Relaxed structures: I4/mmm WSi2(001) on Pm-3m LaAlO3(110)

6 cells of WSi2(001) on 3 of LaAlO3(110), with [100] along [1-11]; the film is strained by +2.0% and −3.8% in the plane and +0.4% along its normal. The learned potential PET-MAD placed the film on the substrate, for up to three pairs of terminations. DFT then relaxed up to 6 Å on each side of the interface, with the rest of the substrate held and the rest of the film rigid, and the same atoms of each slab alone.

The interface (21 Al, 21 La, 63 O, 36 Si and 18 W atoms), relaxed in r2SCAN+rVV10:
159
Lattice="3.7748 5.3384 0 -7.5497 5.3384 0 0 0 44.8" pbc="T T F"
O -5.662 4.324 7.273
O -1.887 4.324 7.273
O 1.888 4.324 7.273
O 0.001 2.528 8.174
La -3.774 5.275 8.238
La 0.001 5.275 8.238
O -3.774 7.867 8.174
O 0.001 7.867 8.174
La -3.774 10.614 8.238
Al -1.886 2.825 8.347
Al 1.889 2.824 8.347
Al -1.886 8.163 8.347
O -5.661 6.617 9.482
O -1.886 6.617 9.482
O 1.889 6.617 9.482
O -1.887 3.895 9.799
O 1.887 3.895 9.799
O -1.887 9.234 9.799
O 0 0.019 10.957
La -0.002 2.647 10.983
Al -5.661 5.342 10.957
Al -1.886 5.342 10.957
Al 1.888 5.342 10.957
O -3.774 5.357 10.957
O 0 5.357 10.957
La -3.777 7.986 10.983
La -0.002 7.985 10.983
O -1.887 1.38 12.251
O -5.662 6.718 12.251
O -1.887 6.718 12.251
O -5.66 4.064 12.365
O -1.885 4.064 12.365
O 1.889 4.064 12.365
La 0 0 13.633
O -3.775 2.669 13.633
Al -1.887 2.669 13.633
O 0 2.669 13.633
Al 1.887 2.669 13.633
La -3.775 5.338 13.633
La 0 5.338 13.633
O -3.775 8.008 13.633
Al -1.887 8.008 13.633
O -1.887 1.335 14.968
O -5.662 4.004 14.968
O -1.887 4.004 14.968
O 1.887 4.004 14.968
O -5.662 6.673 14.968
O -1.887 6.673 14.968
O 0 0 16.302
La -3.775 2.669 16.302
La 0 2.669 16.302
Al -5.662 5.338 16.302
O -3.775 5.338 16.302
Al -1.887 5.338 16.302
O 0 5.338 16.302
Al 1.887 5.338 16.302
La -3.775 8.008 16.302
O -1.887 1.335 17.637
O -5.662 4.004 17.637
O -1.887 4.004 17.637
O 1.887 4.004 17.637
O -5.662 6.673 17.637
O -1.887 6.673 17.637
La 0 0 18.972
O -3.775 2.669 18.972
Al -1.887 2.669 18.972
O 0 2.669 18.972
Al 1.887 2.669 18.972
La -3.775 5.338 18.972
La 0 5.338 18.972
O -3.775 8.008 18.972
Al -1.887 8.008 18.972
O -5.668 4.035 20.283
O -1.878 4.028 20.279
O 1.89 4.056 20.253
O -1.885 6.705 20.339
O -1.883 1.373 20.365
O -5.669 6.725 20.38
La 0.005 2.658 21.597
Al -1.905 5.33 21.629
Al 1.891 5.324 21.637
O -3.774 5.351 21.602
O -0.014 5.352 21.629
Al -5.638 5.326 21.677
O -7.531 5.364 21.656
La -3.748 8.004 21.657
La -0.05 8 21.654
O 1.872 3.92 22.842
O -1.935 3.967 22.926
O -1.854 9.265 22.918
O 1.887 6.506 23.133
O -1.928 6.597 23.072
O -5.588 6.547 23.184
O -0.009 2.626 24.115
Al -1.914 2.653 24.165
Al 1.872 2.743 24.207
O -0.016 7.795 24.198
O -3.783 8.069 24.203
La -0.026 5.246 24.286
La -3.725 10.618 24.33
La -3.615 5.437 24.418
Al -1.839 8.093 24.367
O 1.845 4.078 25.477
O -5.415 4.379 25.459
O -2.046 3.699 25.582
Si 0.086 1.243 27.048
Si -2.712 7.382 26.965
Si -5.189 4.716 27.147
Si -2.311 3.246 27.19
Si 1.97 4.013 27.177
Si -0.676 5.793 27.168
W -5.258 7.063 28.398
W -2.825 5.32 28.533
W 1.655 6.24 28.48
W -0.798 7.993 28.534
W -3.427 9.726 28.519
W -0.199 3.516 28.552
Si 0.089 1.279 29.726
Si -3.074 7.555 29.736
Si -2.403 3.11 29.797
Si 1.969 3.975 29.784
Si -4.996 4.855 29.782
Si -0.548 5.728 29.758
Si -0.229 3.521 31.087
Si -2.754 5.316 31.091
Si 1.656 6.2 31.074
Si -5.272 7.087 31.073
Si -0.866 7.972 31.091
Si -3.389 9.751 31.085
W 0.078 1.302 32.395
W -2.438 3.082 32.395
W 1.966 3.971 32.395
W -4.955 4.861 32.395
W -0.551 5.751 32.395
W -3.067 7.53 32.395
Si -0.234 3.525 33.691
Si -2.751 5.304 33.691
Si 1.653 6.194 33.691
Si -5.267 7.084 33.691
Si -0.863 7.974 33.691
Si -3.38 9.753 33.691
Si 0.083 1.297 35.002
Si -2.434 3.076 35.002
Si 1.97 3.966 35.002
Si -4.95 4.856 35.002
Si -0.546 5.746 35.002
Si -3.063 7.525 35.002
W -0.234 3.522 36.248
W -2.75 5.302 36.248
W 1.654 6.191 36.248
W -5.267 7.081 36.248
W -0.863 7.971 36.248
W -3.379 9.75 36.248
Si 0.085 1.297 37.553
Si -2.431 3.077 37.553
Si 1.973 3.966 37.553
Si -4.948 4.856 37.553
Si -0.544 5.746 37.553
Si -3.06 7.525 37.553

The strained slab of I4/mmm WSi2(001) alone (36 Si and 18 W atoms), relaxed in r2SCAN+rVV10:
54
Lattice="3.7748 5.3384 0 -7.5497 5.3384 0 0 0 24" pbc="T T F"
Si 0.098 1.301 6.847
Si -2.418 3.08 6.847
Si 1.986 3.97 6.847
Si -4.935 4.86 6.847
Si -0.531 5.749 6.847
Si -3.047 7.529 6.847
W -0.216 3.525 8.113
W -2.733 5.304 8.113
W 1.671 6.194 8.113
W -5.249 7.084 8.113
W -0.845 7.974 8.113
W -3.362 9.753 8.113
Si 0.099 1.3 9.383
Si -2.418 3.08 9.383
Si 1.986 3.969 9.383
Si -4.934 4.859 9.383
Si -0.531 5.749 9.383
Si -3.047 7.529 9.383
Si -0.214 3.523 10.698
Si -2.731 5.302 10.698
Si 1.673 6.192 10.698
Si -5.248 7.082 10.698
Si -0.844 7.971 10.698
Si -3.36 9.751 10.698
W 0.1 1.298 12
W -2.416 3.078 12
W 1.988 3.967 12
W -4.933 4.857 12
W -0.529 5.747 12
W -3.045 7.526 12
Si -0.212 3.521 13.295
Si -2.729 5.3 13.295
Si 1.675 6.19 13.295
Si -5.245 7.08 13.295
Si -0.841 7.969 13.295
Si -3.358 9.749 13.295
Si 0.105 1.293 14.607
Si -2.412 3.072 14.607
Si 1.992 3.962 14.607
Si -4.928 4.852 14.607
Si -0.524 5.741 14.607
Si -3.041 7.521 14.607
W -0.212 3.518 15.852
W -2.728 5.297 15.852
W 1.676 6.187 15.852
W -5.245 7.077 15.852
W -0.841 7.967 15.852
W -3.357 9.746 15.852
Si 0.107 1.293 17.158
Si -2.409 3.072 17.158
Si 1.994 3.962 17.158
Si -4.926 4.852 17.158
Si -0.522 5.742 17.158
Si -3.039 7.521 17.158
